Relaxed structures from a DFT study of SiHMe3 adsorbed on a free monolayer of MoS2, with one top S in 16 missing

They can include metastable forms and reference structures, such as a clean host or a free molecule. Learned potentials proposed many of the starting structures, and made any amorphous part.

A slab (C3H10Mo16S31Si), relaxed in r2SCAN+rVV10 with the first atom held:
61
Lattice="12.6927 0 0 -6.3464 10.9922 0 0 0 24" pbc="T T F"
S 1.587 0.916 5.052
S 6.33 9.175 4.994
S 4.748 0.934 5.107
S 7.912 0.934 5.107
S 11.073 0.915 5.054
S -0.016 3.678 5.082
S 3.167 3.675 5.096
S 6.329 3.674 5.108
S 9.494 3.673 5.096
S -1.604 6.428 5.082
S 1.571 6.428 5.082
S 4.765 6.421 5.054
S 7.895 6.42 5.053
S -3.195 9.198 5.054
S -0.018 9.187 5.096
S 3.161 9.198 5.053
Mo -0.016 1.815 6.61
Mo 3.151 1.837 6.649
Mo -1.608 4.593 6.639
Mo 1.575 4.593 6.639
Mo 7.91 4.605 6.649
Mo -0.017 7.349 6.639
Mo -3.218 7.359 6.61
Mo 3.184 7.36 6.61
Mo 6.33 7.402 6.565
Mo -4.827 10.063 6.565
Mo 1.582 10.092 6.649
Mo 4.794 10.062 6.565
Mo 6.33 1.847 6.668
Mo 9.509 1.836 6.65
Mo 4.75 4.606 6.65
Mo -1.616 10.092 6.65
S 1.523 0.856 8.162
S 4.73 0.925 8.215
S 7.929 0.924 8.215
S 11.138 0.854 8.165
S -0.016 3.655 8.178
S 3.153 3.682 8.203
S 6.33 3.694 8.215
S 9.507 3.682 8.203
S -1.624 6.439 8.178
S 1.591 6.44 8.178
S 4.786 6.509 8.165
S 7.875 6.506 8.162
S -3.282 9.172 8.165
S -0.017 9.171 8.203
S 3.245 9.173 8.162
H 6.323 9.18 9.617
Si 6.322 9.178 11.109
H 0.415 0.62 11.342
H 6.667 6.727 11.322
H 8.21 7.58 11.341
H 3.994 8.341 11.34
H 4.027 10.105 11.324
H -4.421 10.702 11.326
C 7.176 7.62 11.692
C 4.545 9.217 11.693
C -5.45 10.697 11.694
H 7.192 7.566 12.784
H 4.492 9.228 12.784
H -5.414 10.737 12.786

A slab (C3H10Mo16S31Si), relaxed in r2SCAN+rVV10 with the first atom held:
61
Lattice="12.6927 0 0 -6.3464 10.9922 0 0 0 24" pbc="T T F"
S 1.587 0.916 5.052
S 6.33 9.176 4.992
S 4.748 0.935 5.105
S 7.912 0.934 5.105
S 11.073 0.916 5.051
S -0.017 3.679 5.079
S 3.166 3.674 5.094
S 6.33 3.675 5.105
S 9.493 3.675 5.094
S -1.604 6.429 5.079
S 1.571 6.428 5.079
S 4.765 6.421 5.051
S 7.894 6.421 5.052
S -3.195 9.199 5.051
S -0.016 9.187 5.094
S 3.162 9.199 5.052
Mo -0.017 1.816 6.608
Mo 3.151 1.837 6.648
Mo 9.508 1.837 6.647
Mo -1.608 4.593 6.637
Mo 1.575 4.593 6.637
Mo 4.75 4.606 6.647
Mo 7.91 4.607 6.648
Mo -0.016 7.349 6.637
Mo -3.217 7.36 6.607
Mo 3.185 7.36 6.607
Mo 6.33 7.402 6.563
Mo -4.827 10.063 6.563
Mo -1.615 10.093 6.647
Mo 1.583 10.093 6.648
Mo 4.794 10.063 6.563
Mo 6.33 1.848 6.665
S 1.521 0.855 8.163
S 4.731 0.924 8.213
S 7.929 0.925 8.213
S 11.136 0.856 8.16
S -0.017 3.656 8.175
S 3.153 3.682 8.201
S 6.33 3.694 8.213
S 9.507 3.682 8.201
S -1.624 6.44 8.175
S 1.591 6.44 8.175
S 4.785 6.506 8.16
S 7.874 6.509 8.163
S -3.278 9.173 8.16
S -0.017 9.171 8.201
S 3.248 9.172 8.162
H 6.327 9.173 9.615
Si 6.329 9.175 11.107
H 6.328 6.697 11.295
H -4.215 10.411 11.286
H 4.185 10.413 11.294
H 11.901 0.529 11.369
H 4.685 7.332 11.377
H -3.945 8.67 11.369
C 5.715 7.508 11.695
C -4.611 9.475 11.688
C 5.194 10.542 11.692
H 5.744 7.443 12.785
H -4.565 9.534 12.779
H 5.125 10.553 12.782

A slab (C3H10Mo16S31Si), relaxed in r2SCAN+rVV10 with the first atom held:
61
Lattice="12.6927 0 0 -6.3464 10.9922 0 0 0 24" pbc="T T F"
S 1.587 0.916 5.052
S 6.33 9.175 4.999
S 4.749 0.935 5.104
S 7.914 0.933 5.106
S 11.073 0.914 5.055
S -0.016 3.678 5.08
S 3.167 3.673 5.095
S 6.331 3.674 5.105
S 9.494 3.673 5.095
S -1.603 6.428 5.08
S 1.573 6.428 5.081
S 4.766 6.421 5.054
S 7.895 6.421 5.053
S -3.193 9.197 5.051
S -0.013 9.186 5.094
S 3.165 9.198 5.056
Mo -0.016 1.816 6.609
Mo 3.152 1.836 6.648
Mo 9.509 1.836 6.649
Mo -1.607 4.593 6.638
Mo 1.576 4.592 6.638
Mo 4.751 4.605 6.649
Mo 7.911 4.606 6.648
Mo -0.015 7.349 6.637
Mo -3.216 7.358 6.609
Mo 3.186 7.359 6.612
Mo 6.331 7.399 6.568
Mo -4.823 10.064 6.564
Mo -1.612 10.093 6.646
Mo 1.584 10.092 6.65
Mo 4.794 10.063 6.571
Mo 6.331 1.847 6.665
S 1.522 0.856 8.162
S 4.733 0.924 8.213
S 7.929 0.925 8.214
S 11.138 0.858 8.166
S -0.016 3.656 8.176
S 3.154 3.68 8.202
S 6.331 3.692 8.213
S 9.508 3.682 8.202
S -1.623 6.439 8.177
S 1.591 6.439 8.177
S 4.786 6.504 8.165
S 7.876 6.505 8.164
S -3.274 9.174 8.156
S -0.016 9.171 8.202
S 3.247 9.171 8.167
H 6.766 9.16 9.698
H -3.248 7.673 10.691
C 6.421 9.096 10.733
H -3.387 10.77 10.746
H 5.843 8.174 10.831
H 5.743 9.936 10.905
C -3.714 7.652 11.679
C -3.858 10.72 11.731
H 1.848 0.606 11.836
H 8.425 6.713 11.764
Si -4.831 9.133 11.93
H -2.913 7.635 12.421
H -3.065 10.793 12.479
H 7.313 9.083 13.316

A slab (C3H10Mo16S31Si), relaxed in r2SCAN+rVV10 with the first atom held:
61
Lattice="12.6927 0 0 -6.3464 10.9922 0 0 0 24" pbc="T T F"
S 1.587 0.916 5.052
S 6.33 9.175 5.002
S 4.748 0.933 5.106
S 7.912 0.933 5.107
S 11.073 0.915 5.054
S -0.016 3.679 5.081
S 3.168 3.676 5.096
S 6.329 3.675 5.107
S 9.493 3.674 5.095
S -1.604 6.429 5.081
S 1.573 6.429 5.083
S 4.766 6.423 5.058
S 7.893 6.421 5.055
S -3.195 9.198 5.054
S -0.016 9.187 5.097
S 3.163 9.197 5.057
Mo -0.017 1.816 6.608
Mo 3.152 1.837 6.648
Mo 9.508 1.837 6.649
Mo -1.608 4.593 6.638
Mo 1.576 4.593 6.639
Mo 7.91 4.605 6.649
Mo -0.016 7.349 6.639
Mo -3.217 7.359 6.61
Mo 3.185 7.36 6.614
Mo 6.331 7.4 6.572
Mo -4.823 10.065 6.568
Mo 4.792 10.064 6.57
Mo 6.329 1.847 6.666
Mo 4.751 4.607 6.651
Mo -1.616 10.092 6.65
Mo 1.583 10.092 6.651
S 1.525 0.86 8.159
S 4.731 0.925 8.215
S 7.928 0.925 8.215
S 11.136 0.859 8.165
S -0.016 3.656 8.177
S 3.153 3.681 8.204
S 6.33 3.692 8.215
S 9.507 3.682 8.203
S -1.624 6.439 8.177
S 1.59 6.439 8.179
S 4.785 6.506 8.169
S 7.878 6.504 8.165
S -3.278 9.171 8.165
S -0.017 9.171 8.204
S 3.245 9.173 8.168
H 6.346 9.575 9.746
H 0.102 1.567 10.746
H 7.083 8.305 10.722
C 6.559 9.263 10.772
H -3.822 10.736 10.99
H 5.6 9.094 11.269
C 0.312 1.188 11.749
Si -5.127 10.545 11.694
H 12.049 1.083 12.269
H 0.896 1.948 12.275
H -4.238 8.992 13.418
C -4.777 9.941 13.43
H 6.985 9.788 13.981
H -4.174 10.66 13.988
